Relaxed structures from a DFT study of a vacancy of N at the 180° domain wall on (21-30) in wurtzite GaN

They can include metastable forms and reference structures, such as a clean host or a free molecule. Learned potentials proposed many of the starting structures, and made any amorphous part.

The defect with the wall at one place (Ga108N107, charge +1), relaxed in r2SCAN+rVV10:
215
Lattice="10.3488 0 0 0 8.4054 0 -0.0001 2.9988 28.1843" pbc="T T T"
N 2.779 0.241 0.391
N 7.954 0.241 0.389
Ga 4.754 0.259 0.398
Ga 9.929 0.258 0.398
N 0.191 2.03 0.743
Ga 2.167 2.011 0.744
N 5.365 2.03 0.742
Ga 7.342 2.011 0.743
N 2.774 5.654 1.443
N 7.949 5.654 1.441
Ga 4.754 5.66 1.452
Ga 9.929 5.659 1.452
Ga 2.146 7.441 1.748
Ga 7.32 7.441 1.746
N 0.206 7.45 1.762
N 5.381 7.45 1.761
Ga 4.731 2.648 2.448
Ga 9.906 2.647 2.448
N 2.789 2.648 2.458
N 7.964 2.648 2.456
N 0.203 4.44 2.807
Ga 2.147 4.445 2.794
N 5.377 4.441 2.806
Ga 7.321 4.445 2.792
N 2.785 8.049 3.493
N 7.959 8.049 3.49
Ga 4.732 8.053 3.494
Ga 9.906 8.053 3.495
N 0.198 1.446 3.843
Ga 2.147 1.442 3.839
N 5.372 1.447 3.842
Ga 7.321 1.442 3.837
N 2.785 5.044 4.538
Ga 4.732 5.045 4.535
N 7.959 5.044 4.535
Ga 9.907 5.045 4.535
N 0.198 6.846 4.882
Ga 2.148 6.846 4.873
N 5.372 6.847 4.88
Ga 7.322 6.846 4.869
N 2.784 2.044 5.578
Ga 4.734 2.045 5.569
N 7.959 2.044 5.575
Ga 9.908 2.044 5.57
N 0.198 3.845 5.927
Ga 2.147 3.845 5.918
N 5.372 3.845 5.926
Ga 7.321 3.845 5.913
N 2.783 7.446 6.618
Ga 4.733 7.447 6.607
N 7.959 7.446 6.612
Ga 9.908 7.445 6.61
N 0.197 0.841 6.965
Ga 2.146 0.842 6.955
N 5.371 0.842 6.963
Ga 7.32 0.84 6.95
N 2.783 4.446 7.663
Ga 4.732 4.446 7.652
N 7.958 4.444 7.657
Ga 9.907 4.445 7.652
N 0.196 6.247 8.013
Ga 2.144 6.247 7.993
N 5.368 6.248 8.004
Ga 7.316 6.246 7.983
N 2.782 1.439 8.7
Ga 4.73 1.444 8.684
N 7.956 1.438 8.695
Ga 9.904 1.442 8.685
N 0.197 3.24 9.047
Ga 2.145 3.238 9.032
N 5.365 3.243 9.048
Ga 7.311 3.235 9.02
Ga 4.729 6.847 9.733
N 2.783 6.851 9.745
N 7.961 6.853 9.727
Ga 9.899 6.851 9.735
N 0.199 8.646 10.089
Ga 2.143 8.648 10.082
N 5.37 8.644 10.082
Ga 7.311 8.643 10.072
N 2.787 3.843 10.785
N 7.963 3.838 10.764
Ga 9.896 3.842 10.766
Ga 4.73 3.85 10.78
N 0.169 5.628 11.111
Ga 2.155 5.63 11.081
N 5.364 5.638 11.095
Ga 7.34 5.626 11.057
N 2.767 9.271 11.803
Ga 4.747 9.282 11.783
N 7.95 9.256 11.791
Ga 9.919 9.276 11.786
Ga 2.15 2.636 12.139
N 5.37 2.644 12.147
Ga 7.341 2.624 12.113
N 0.17 2.656 12.161
Ga 0.238 6.243 12.939
N 2.202 6.24 12.945
N 7.438 6.235 12.916
Ga 5.435 6.259 12.921
Ga 2.837 8.018 13.278
N 4.818 8.024 13.271
Ga 8.007 8.022 13.277
N 9.984 8.01 13.293
Ga 0.226 3.317 13.984
N 2.203 3.282 13.985
Ga 5.438 3.258 13.977
N 7.444 3.255 13.961
Ga 2.884 5.045 14.281
N 4.818 5.048 14.288
Ga 8.045 5.032 14.259
Ga 0.291 8.672 14.971
N 2.226 8.666 14.987
Ga 5.449 8.654 14.977
N 7.394 8.658 14.984
N 4.808 2.047 15.326
Ga 8.039 2.043 15.334
Ga 2.861 2.059 15.33
N 9.982 2.069 15.327
N 7.443 5.643 15.996
N 2.23 5.654 16.014
Ga 5.469 5.652 16.021
Ga 0.312 5.677 16.084
N 9.992 7.456 16.349
N 4.825 7.447 16.365
Ga 2.877 7.463 16.375
Ga 8.04 7.456 16.37
Ga 0.292 2.643 17.073
N 2.234 2.648 17.065
Ga 5.455 2.644 17.07
N 7.404 2.644 17.06
Ga 2.877 4.444 17.416
Ga 8.039 4.441 17.411
N 9.992 4.449 17.388
N 4.827 4.452 17.397
N 2.232 8.05 18.098
Ga 5.457 8.049 18.109
N 7.408 8.046 18.095
Ga 0.287 8.054 18.115
N 4.819 9.849 18.445
N 9.99 9.85 18.44
Ga 8.039 9.849 18.456
Ga 2.872 9.851 18.459
N 2.232 5.048 19.135
Ga 5.457 5.048 19.148
N 7.407 5.047 19.131
Ga 0.287 5.051 19.155
Ga 2.872 6.849 19.497
N 4.819 6.848 19.485
Ga 8.042 6.848 19.495
N 9.992 6.848 19.48
Ga 0.281 10.448 20.19
N 2.229 10.449 20.18
Ga 5.455 10.449 20.191
N 7.404 10.448 20.179
Ga 2.869 3.844 20.534
N 4.817 3.846 20.521
Ga 8.039 3.844 20.531
N 9.99 3.845 20.516
Ga 0.28 7.448 21.23
N 2.228 7.447 21.218
Ga 5.454 7.448 21.23
N 7.404 7.447 21.217
Ga 2.866 9.248 21.577
N 4.815 9.249 21.567
Ga 8.04 9.247 21.576
N 9.989 9.248 21.565
Ga 0.278 4.444 22.266
N 2.227 4.445 22.256
Ga 5.452 4.445 22.267
N 7.402 4.445 22.255
Ga 2.866 6.245 22.614
N 4.814 6.245 22.605
Ga 8.039 6.245 22.613
N 9.989 6.245 22.603
Ga 0.276 9.848 23.311
N 2.226 9.848 23.302
Ga 5.45 9.848 23.311
N 7.401 9.847 23.302
Ga 2.866 3.244 23.648
N 4.814 3.246 23.645
Ga 8.04 3.244 23.647
N 9.988 3.245 23.642
Ga 0.278 6.847 24.344
N 2.226 6.843 24.339
Ga 5.452 6.847 24.345
N 7.4 6.843 24.339
Ga 2.867 8.641 24.689
N 4.814 8.645 24.69
Ga 8.041 8.641 24.689
N 9.988 8.645 24.689
Ga 0.277 3.844 25.389
N 2.22 3.849 25.375
Ga 5.451 3.844 25.389
N 7.395 3.849 25.374
Ga 2.866 5.641 25.735
N 4.809 5.641 25.725
Ga 8.041 5.641 25.734
N 9.983 5.641 25.724
N 2.217 9.244 26.421
N 7.391 9.244 26.42
Ga 0.278 9.254 26.435
Ga 5.452 9.254 26.436
Ga 2.843 11.035 26.732
N 4.823 11.04 26.739
Ga 8.018 11.035 26.73
N 9.998 11.04 26.739
Ga 0.256 6.277 27.439
N 2.232 6.259 27.439
Ga 5.43 6.278 27.439
N 7.407 6.259 27.439
Ga 2.843 8.031 27.786
N 4.818 8.048 27.792
Ga 8.018 8.03 27.785
N 9.993 8.048 27.791

The defect with the wall at one place (Ga108N107, charge +1), relaxed in r2SCAN+rVV10:
215
Lattice="10.3488 0 0 0 8.4054 0 -0.0001 2.9988 28.1843" pbc="T T T"
N 2.781 0.241 0.391
N 7.956 0.241 0.391
Ga 4.756 0.258 0.398
Ga 9.931 0.257 0.397
N 0.193 2.029 0.743
Ga 2.169 2.011 0.744
N 5.368 2.029 0.743
Ga 7.344 2.011 0.744
N 2.777 5.654 1.442
N 7.952 5.654 1.442
Ga 4.757 5.659 1.451
Ga 9.931 5.659 1.451
Ga 2.148 7.44 1.748
Ga 7.323 7.44 1.748
N 0.209 7.449 1.763
N 5.384 7.449 1.761
Ga 4.735 2.647 2.448
Ga 9.909 2.647 2.449
N 2.793 2.648 2.457
N 7.967 2.648 2.457
N 0.207 4.44 2.807
Ga 2.15 4.445 2.793
N 5.381 4.44 2.805
Ga 7.325 4.445 2.793
N 2.789 8.049 3.493
N 7.964 8.048 3.493
Ga 4.736 8.053 3.494
Ga 9.911 8.052 3.496
N 0.203 1.446 3.845
Ga 2.151 1.442 3.839
N 5.377 1.446 3.842
Ga 7.326 1.441 3.838
N 2.79 5.044 4.537
Ga 4.737 5.045 4.534
N 7.965 5.044 4.536
Ga 9.912 5.045 4.535
N 0.203 6.846 4.885
Ga 2.154 6.847 4.873
N 5.378 6.847 4.88
Ga 7.328 6.846 4.873
N 2.79 2.044 5.578
Ga 4.74 2.044 5.57
N 7.966 2.043 5.578
Ga 9.915 2.043 5.572
N 0.204 3.845 5.927
Ga 2.153 3.845 5.916
N 5.378 3.845 5.923
Ga 7.327 3.845 5.913
N 2.791 7.447 6.617
Ga 4.74 7.447 6.607
N 7.966 7.445 6.619
Ga 9.915 7.446 6.612
N 0.204 0.842 6.969
Ga 2.153 0.842 6.956
N 5.378 0.842 6.964
Ga 7.327 0.84 6.954
Ga 4.74 4.444 7.647
N 2.791 4.446 7.659
N 7.966 4.444 7.657
Ga 9.915 4.444 7.652
N 0.204 6.246 8.017
Ga 2.155 6.247 7.996
N 5.379 6.245 8.004
Ga 7.328 6.244 7.993
N 2.79 1.443 8.701
Ga 4.74 1.442 8.689
N 7.965 1.439 8.701
Ga 9.915 1.441 8.693
N 0.205 3.243 9.047
Ga 2.154 3.244 9.032
N 5.375 3.245 9.043
Ga 7.321 3.24 9.022
N 2.79 6.846 9.741
Ga 4.74 6.848 9.724
N 7.969 6.841 9.746
Ga 9.915 6.855 9.735
Ga 2.152 8.648 10.075
N 5.374 8.646 10.087
Ga 7.319 8.64 10.069
N 0.204 8.653 10.102
N 2.792 3.849 10.78
Ga 4.737 3.842 10.771
N 7.971 3.843 10.768
Ga 9.911 3.834 10.768
N 0.208 5.629 11.142
Ga 2.158 5.644 11.12
N 5.391 5.639 11.12
Ga 7.327 5.628 11.104
N 7.975 9.236 11.816
N 2.789 9.26 11.825
Ga 4.733 9.254 11.817
Ga 9.909 9.256 11.832
Ga 2.152 2.644 12.133
N 5.37 2.632 12.132
Ga 7.344 2.621 12.101
N 0.169 2.654 12.168
N 2.789 6.27 12.83
Ga 4.761 6.287 12.813
Ga 9.934 6.26 12.832
N 7.985 6.243 12.855
N 0.19 8.021 13.195
Ga 2.177 8.037 13.175
N 5.382 8.047 13.178
Ga 7.351 8.045 13.181
Ga 5.419 3.247 13.96
N 7.427 3.238 13.953
N 2.206 3.281 13.976
Ga 0.225 3.368 13.989
Ga 2.874 5.027 14.311
N 4.854 5.035 14.306
Ga 7.875 5.02 14.299
Ga 0.262 8.688 15.017
N 2.234 8.673 15.009
Ga 5.426 8.663 15.022
N 7.412 8.663 15.014
N 4.798 2.05 15.325
Ga 8.042 2.04 15.334
Ga 2.853 2.054 15.325
N 9.978 2.084 15.32
Ga 0.281 5.64 16.003
N 2.212 5.656 16.006
Ga 5.443 5.654 16.032
N 7.412 5.653 16.02
N 9.983 7.432 16.338
N 4.804 7.444 16.37
Ga 2.858 7.462 16.366
Ga 8.039 7.459 16.37
Ga 0.282 2.647 17.072
Ga 5.446 2.65 17.071
N 7.394 2.647 17.058
N 2.224 2.65 17.062
Ga 2.86 4.446 17.416
Ga 8.034 4.437 17.422
N 4.809 4.452 17.404
N 9.983 4.453 17.379
Ga 0.28 8.041 18.108
N 2.223 8.046 18.097
Ga 5.449 8.049 18.115
N 7.399 8.043 18.096
N 4.81 9.85 18.442
N 9.982 9.842 18.432
Ga 2.861 9.85 18.454
Ga 8.031 9.847 18.453
N 2.222 5.049 19.134
N 7.397 5.047 19.135
Ga 0.277 5.052 19.143
Ga 5.446 5.048 19.151
Ga 2.862 6.849 19.495
N 4.81 6.848 19.487
Ga 8.033 6.848 19.496
N 9.983 6.847 19.479
Ga 0.274 10.444 20.184
N 2.221 10.448 20.177
Ga 5.447 10.448 20.189
N 7.397 10.447 20.177
Ga 2.86 3.844 20.532
N 4.809 3.845 20.523
Ga 8.034 3.843 20.532
N 9.984 3.843 20.509
Ga 0.274 7.447 21.227
N 2.222 7.447 21.218
Ga 5.447 7.448 21.231
N 7.397 7.446 21.219
Ga 2.86 9.248 21.575
N 4.809 9.248 21.566
Ga 8.034 9.247 21.575
N 9.983 9.248 21.562
Ga 0.273 4.443 22.261
N 2.221 4.444 22.255
Ga 5.447 4.444 22.267
N 7.397 4.444 22.255
Ga 2.86 6.245 22.613
N 4.809 6.244 22.606
Ga 8.035 6.244 22.613
N 9.984 6.243 22.602
Ga 0.272 9.847 23.308
N 2.222 9.847 23.301
Ga 5.446 9.848 23.311
N 7.397 9.847 23.301
Ga 2.862 3.243 23.647
N 4.81 3.245 23.645
Ga 8.037 3.243 23.647
N 9.985 3.245 23.641
Ga 0.274 6.846 24.343
N 2.223 6.842 24.339
Ga 5.449 6.846 24.345
N 7.397 6.842 24.34
Ga 2.864 8.641 24.688
N 4.811 8.645 24.69
Ga 8.038 8.641 24.688
N 9.985 8.644 24.688
Ga 0.275 3.843 25.387
N 2.219 3.848 25.375
Ga 5.45 3.843 25.389
N 7.393 3.848 25.375
Ga 2.865 5.641 25.734
N 4.807 5.64 25.726
Ga 8.04 5.641 25.734
N 9.982 5.64 25.724
N 2.216 9.244 26.42
N 7.391 9.244 26.42
Ga 0.277 9.253 26.434
Ga 5.451 9.253 26.435
Ga 2.843 11.035 26.731
N 4.823 11.039 26.739
Ga 8.017 11.034 26.731
N 9.997 11.039 26.738
Ga 0.256 6.277 27.439
N 2.232 6.259 27.439
Ga 5.431 6.277 27.439
N 7.407 6.259 27.44
Ga 2.843 8.03 27.785
N 4.819 8.047 27.791
Ga 8.018 8.03 27.785
N 9.994 8.047 27.791

The defect with the wall at one place (Ga108N107, charge +1), relaxed in r2SCAN+rVV10:
215
Lattice="10.3488 0 0 0 8.4054 0 -0.0001 2.9988 28.1843" pbc="T T T"
N 2.781 0.242 0.393
N 7.957 0.242 0.393
Ga 4.757 0.258 0.4
Ga 9.932 0.258 0.4
N 0.194 2.029 0.744
Ga 2.17 2.012 0.745
N 5.369 2.029 0.744
Ga 7.345 2.012 0.745
N 2.778 5.655 1.444
N 7.953 5.655 1.444
Ga 4.758 5.66 1.453
Ga 9.933 5.659 1.454
Ga 2.15 7.441 1.75
Ga 7.325 7.441 1.751
N 0.211 7.45 1.765
N 5.385 7.45 1.763
Ga 4.737 2.648 2.45
N 2.795 2.649 2.458
N 7.969 2.649 2.458
Ga 9.911 2.648 2.451
N 0.209 4.441 2.809
Ga 2.152 4.446 2.795
N 5.383 4.441 2.807
Ga 7.327 4.446 2.795
N 2.791 8.049 3.494
N 7.966 8.049 3.495
Ga 4.738 8.053 3.496
Ga 9.913 8.053 3.499
N 0.205 1.447 3.846
Ga 2.153 1.443 3.84
N 5.38 1.447 3.843
Ga 7.328 1.443 3.84
N 2.793 5.044 4.538
Ga 4.74 5.046 4.536
N 7.967 5.045 4.538
Ga 9.914 5.046 4.538
N 0.206 6.847 4.887
Ga 2.157 6.847 4.875
N 5.381 6.847 4.882
Ga 7.331 6.847 4.875
N 2.794 2.045 5.578
Ga 4.743 2.045 5.571
N 7.969 2.045 5.579
Ga 9.917 2.045 5.574
N 0.207 3.846 5.93
Ga 2.156 3.846 5.917
N 5.382 3.845 5.926
Ga 7.331 3.846 5.917
N 2.794 7.446 6.619
Ga 4.744 7.447 6.61
N 7.97 7.446 6.62
Ga 9.918 7.447 6.616
N 0.208 0.842 6.969
Ga 2.157 0.842 6.954
N 5.382 0.843 6.964
Ga 7.331 0.842 6.955
N 2.795 4.446 7.66
Ga 4.745 4.446 7.65
N 7.97 4.447 7.66
Ga 9.918 4.446 7.654
N 0.207 6.248 8.021
Ga 2.158 6.247 7.997
N 5.383 6.247 8.007
Ga 7.332 6.247 7.998
N 2.796 1.441 8.698
Ga 4.745 1.442 8.687
N 7.97 1.443 8.699
Ga 9.918 1.441 8.692
N 0.21 3.242 9.049
Ga 2.16 3.241 9.032
N 5.382 3.243 9.045
Ga 7.33 3.243 9.032
N 2.794 6.846 9.746
Ga 4.747 6.849 9.731
N 7.97 6.849 9.748
Ga 9.917 6.854 9.744
Ga 2.156 8.649 10.072
N 0.207 8.655 10.101
N 5.382 8.65 10.086
Ga 7.329 8.652 10.074
N 2.798 3.839 10.778
Ga 4.748 3.844 10.767
N 7.97 3.844 10.775
Ga 9.914 3.835 10.766
N 0.208 5.631 11.149
Ga 2.156 5.632 11.103
N 5.382 5.644 11.129
Ga 7.33 5.639 11.111
Ga 4.748 9.248 11.813
Ga 9.912 9.249 11.831
N 2.799 9.254 11.817
N 7.975 9.26 11.819
Ga 2.15 2.64 12.15
N 5.392 2.64 12.166
N 0.21 2.656 12.188
Ga 7.339 2.651 12.163
N 2.785 6.243 12.856
N 7.983 6.241 12.87
Ga 9.913 6.226 12.87
Ga 4.75 6.258 12.853
N 0.193 8.007 13.185
Ga 2.174 8.043 13.16
N 5.372 8.037 13.175
Ga 7.354 8.044 13.165
N 2.763 3.255 13.876
Ga 4.771 3.264 13.868
N 7.984 3.299 13.871
Ga 9.965 3.383 13.884
Ga 2.306 5.033 14.23
N 5.339 5.048 14.23
Ga 7.317 5.042 14.222
Ga 0.26 8.687 15.003
N 2.23 8.652 15
Ga 5.438 8.665 15.013
N 7.416 8.668 15.003
N 10.015 2.069 15.336
Ga 2.848 2.007 15.371
N 4.818 2.028 15.354
Ga 8.036 2.034 15.351
N 2.205 5.648 16.022
Ga 0.255 5.659 16.06
Ga 5.429 5.665 16.078
N 7.405 5.665 16.053
N 9.979 7.444 16.34
Ga 2.861 7.459 16.361
N 4.794 7.45 16.368
Ga 8.031 7.452 16.362
Ga 0.281 2.644 17.069
N 2.22 2.646 17.069
Ga 5.454 2.648 17.066
N 7.397 2.656 17.058
Ga 2.859 4.431 17.42
N 4.795 4.443 17.41
N 9.979 4.445 17.387
Ga 8.027 4.452 17.41
Ga 0.276 8.049 18.112
N 2.221 8.043 18.092
Ga 5.451 8.054 18.115
N 7.399 8.052 18.095
N 9.982 9.847 18.438
N 4.811 9.853 18.447
Ga 2.865 9.843 18.463
Ga 8.031 9.851 18.456
N 2.219 5.047 19.132
N 7.396 5.046 19.139
Ga 5.447 5.047 19.157
Ga 0.274 5.051 19.153
Ga 2.861 6.847 19.495
N 4.809 6.848 19.485
Ga 8.029 6.85 19.493
N 9.981 6.848 19.478
Ga 0.272 10.445 20.188
N 2.22 10.447 20.179
Ga 5.447 10.449 20.192
N 7.396 10.45 20.18
Ga 2.859 3.843 20.534
N 4.807 3.845 20.526
Ga 8.032 3.845 20.535
N 9.982 3.844 20.515
Ga 0.272 7.448 21.229
N 2.221 7.446 21.217
Ga 5.447 7.448 21.232
N 7.396 7.447 21.219
Ga 2.86 9.247 21.578
N 4.808 9.248 21.569
Ga 8.033 9.248 21.576
N 9.983 9.248 21.565
Ga 0.272 4.444 22.265
N 2.22 4.444 22.256
Ga 5.447 4.444 22.27
N 7.396 4.445 22.259
Ga 2.86 6.245 22.614
N 4.809 6.245 22.607
Ga 8.034 6.246 22.614
N 9.983 6.244 22.603
Ga 0.271 9.847 23.311
N 2.221 9.847 23.303
Ga 5.446 9.848 23.313
N 7.396 9.848 23.303
Ga 2.862 3.244 23.649
N 4.809 3.245 23.648
Ga 8.036 3.244 23.65
N 9.984 3.245 23.644
Ga 0.274 6.846 24.345
N 2.223 6.843 24.34
Ga 5.449 6.847 24.347
N 7.397 6.843 24.341
Ga 2.864 8.641 24.691
N 4.811 8.645 24.692
Ga 8.038 8.642 24.69
N 9.985 8.645 24.69
Ga 0.275 3.844 25.39
N 2.219 3.849 25.377
Ga 5.45 3.844 25.392
N 7.393 3.849 25.378
Ga 2.865 5.642 25.736
N 4.807 5.641 25.727
Ga 8.04 5.642 25.736
N 9.982 5.64 25.726
N 2.216 9.245 26.422
N 7.391 9.245 26.422
Ga 0.277 9.253 26.436
Ga 5.452 9.254 26.437
Ga 2.843 11.035 26.733
N 4.823 11.04 26.741
Ga 8.018 11.035 26.734
N 9.998 11.04 26.741
Ga 0.257 6.277 27.441
N 2.233 6.26 27.441
Ga 5.431 6.277 27.441
N 7.408 6.26 27.441
Ga 2.844 8.031 27.787
N 4.819 8.047 27.793
Ga 8.019 8.031 27.787
N 9.994 8.047 27.793

The defect with the wall at one place (Ga108N107, charge +1), relaxed in r2SCAN+rVV10:
215
Lattice="10.3488 0 0 0 8.4054 0 -0.0001 2.9988 28.1843" pbc="T T T"
N 2.781 0.242 0.392
N 7.957 0.242 0.392
Ga 4.757 0.258 0.399
Ga 9.932 0.258 0.399
N 0.194 2.03 0.745
Ga 2.17 2.012 0.745
N 5.369 2.029 0.744
Ga 7.345 2.012 0.745
N 2.778 5.655 1.444
N 7.953 5.655 1.445
Ga 4.758 5.66 1.453
Ga 9.933 5.66 1.454
Ga 2.15 7.442 1.75
Ga 7.325 7.441 1.75
N 0.211 7.451 1.765
N 5.385 7.45 1.762
Ga 4.737 2.648 2.45
N 2.795 2.649 2.458
N 7.969 2.649 2.459
Ga 9.911 2.648 2.451
N 0.209 4.441 2.809
Ga 2.152 4.446 2.796
N 5.383 4.441 2.807
Ga 7.327 4.446 2.796
N 2.791 8.05 3.494
Ga 4.739 8.054 3.495
N 7.966 8.05 3.495
Ga 9.913 8.053 3.499
N 0.205 1.447 3.847
Ga 2.154 1.443 3.84
N 5.38 1.447 3.844
Ga 7.328 1.443 3.841
N 2.793 5.045 4.538
Ga 4.741 5.047 4.536
N 7.968 5.045 4.539
Ga 9.915 5.046 4.539
N 0.206 6.848 4.888
Ga 2.157 6.848 4.875
N 5.381 6.848 4.881
Ga 7.332 6.848 4.875
N 2.794 2.046 5.579
Ga 4.743 2.046 5.571
N 7.969 2.046 5.579
Ga 9.918 2.045 5.574
N 0.207 3.847 5.931
Ga 2.157 3.847 5.918
N 5.382 3.846 5.926
Ga 7.331 3.847 5.918
N 2.794 7.447 6.619
Ga 4.744 7.449 6.608
N 7.97 7.447 6.62
Ga 9.919 7.448 6.617
N 0.208 0.844 6.971
Ga 2.157 0.844 6.956
N 5.383 0.844 6.964
Ga 7.332 0.843 6.956
Ga 4.745 4.447 7.649
N 2.795 4.447 7.661
N 7.97 4.447 7.662
Ga 9.918 4.447 7.656
N 0.207 6.248 8.024
Ga 2.157 6.248 7.996
N 5.383 6.248 8.004
Ga 7.333 6.248 7.997
N 2.796 1.444 8.7
Ga 4.745 1.445 8.687
N 7.97 1.444 8.701
Ga 9.918 1.444 8.694
Ga 2.16 3.244 9.033
N 5.383 3.246 9.046
Ga 7.331 3.244 9.034
N 0.21 3.245 9.053
N 2.794 6.848 9.743
Ga 4.746 6.849 9.724
N 7.972 6.849 9.745
Ga 9.917 6.853 9.748
N 5.382 8.649 10.085
N 0.208 8.655 10.101
Ga 2.158 8.651 10.076
Ga 7.331 8.651 10.077
N 2.798 3.846 10.781
Ga 4.75 3.845 10.769
N 7.971 3.846 10.78
Ga 9.916 3.84 10.772
Ga 2.154 5.641 11.104
N 5.387 5.649 11.121
Ga 7.336 5.645 11.111
N 0.207 5.637 11.161
Ga 9.912 9.247 11.823
N 2.791 9.251 11.821
Ga 4.745 9.252 11.805
N 7.971 9.25 11.823
Ga 2.152 2.643 12.145
N 5.386 2.644 12.164
Ga 7.336 2.645 12.153
N 0.205 2.662 12.194
N 2.792 6.261 12.848
Ga 4.761 6.261 12.837
N 7.978 6.247 12.869
Ga 9.918 6.208 12.899
N 0.207 8.015 13.216
N 5.387 8.047 13.2
Ga 2.148 8.058 13.203
Ga 7.331 8.054 13.207
N 2.795 3.24 13.894
Ga 4.76 3.232 13.896
N 7.981 3.27 13.901
Ga 9.92 3.328 13.912
Ga 2.393 5.047 14.229
N 5.324 5.042 14.219
Ga 7.313 5.042 14.209
N 2.778 8.671 14.908
Ga 4.76 8.68 14.911
N 7.959 8.678 14.912
Ga 9.925 8.706 14.901
N 0.193 2.086 15.246
Ga 2.168 2.031 15.264
N 5.374 2.044 15.261
Ga 7.352 2.042 15.265
Ga 0.245 5.647 15.996
N 2.203 5.637 16.01
N 7.397 5.654 16.042
Ga 5.429 5.666 16.067
Ga 2.832 7.433 16.399
N 4.801 7.429 16.395
Ga 8.016 7.422 16.396
N 10.004 7.421 16.359
N 2.23 2.649 17.094
Ga 0.252 2.657 17.11
Ga 5.429 2.657 17.112
N 7.408 2.66 17.096
Ga 2.856 4.425 17.417
N 4.789 4.449 17.407
Ga 8.031 4.445 17.404
N 9.977 4.456 17.372
Ga 0.273 8.04 18.1
N 2.212 8.046 18.101
Ga 5.449 8.05 18.108
N 7.393 8.053 18.098
N 9.976 9.835 18.44
Ga 2.862 9.844 18.457
N 4.803 9.842 18.452
Ga 8.031 9.85 18.454
N 2.218 5.05 19.129
N 7.396 5.049 19.134
Ga 0.273 5.057 19.142
Ga 5.448 5.051 19.156
Ga 2.862 6.845 19.5
N 4.809 6.85 19.488
Ga 8.029 6.847 19.498
N 9.979 6.849 19.48
Ga 0.273 10.444 20.19
N 2.22 10.445 20.18
Ga 5.448 10.447 20.198
N 7.395 10.447 20.182
Ga 2.856 3.843 20.53
N 4.806 3.844 20.523
Ga 8.03 3.844 20.529
N 9.982 3.844 20.506
Ga 0.271 7.447 21.227
N 2.22 7.447 21.219
Ga 5.446 7.448 21.233
N 7.395 7.448 21.22
Ga 2.858 9.247 21.578
N 4.807 9.248 21.571
Ga 8.032 9.248 21.578
N 9.982 9.247 21.566
Ga 0.271 4.443 22.26
N 2.22 4.444 22.253
Ga 5.446 4.444 22.268
N 7.396 4.444 22.256
Ga 2.859 6.244 22.614
N 4.808 6.244 22.608
Ga 8.033 6.245 22.614
N 9.983 6.244 22.603
Ga 0.271 9.847 23.311
N 2.221 9.847 23.304
Ga 5.446 9.848 23.314
N 7.396 9.847 23.305
Ga 2.861 3.244 23.647
N 4.809 3.245 23.646
Ga 8.036 3.244 23.648
N 9.984 3.246 23.641
Ga 0.274 6.846 24.344
N 2.222 6.842 24.34
Ga 5.448 6.847 24.347
N 7.397 6.842 24.341
Ga 2.863 8.641 24.691
N 4.81 8.645 24.693
Ga 8.038 8.641 24.691
N 9.985 8.644 24.69
Ga 0.275 3.844 25.388
N 2.218 3.849 25.376
Ga 5.449 3.844 25.39
N 7.393 3.849 25.377
Ga 2.865 5.641 25.736
N 4.807 5.64 25.727
Ga 8.039 5.642 25.736
N 9.982 5.64 25.725
N 2.216 9.244 26.422
N 7.391 9.245 26.423
Ga 0.277 9.253 26.436
Ga 5.452 9.254 26.437
Ga 2.843 11.035 26.732
N 4.823 11.04 26.741
Ga 8.018 11.035 26.733
N 9.998 11.04 26.739
Ga 0.257 6.277 27.44
N 2.233 6.26 27.441
Ga 5.431 6.277 27.441
N 7.408 6.26 27.441
Ga 2.844 8.031 27.787
N 4.819 8.047 27.793
Ga 8.019 8.031 27.787
N 9.994 8.047 27.793
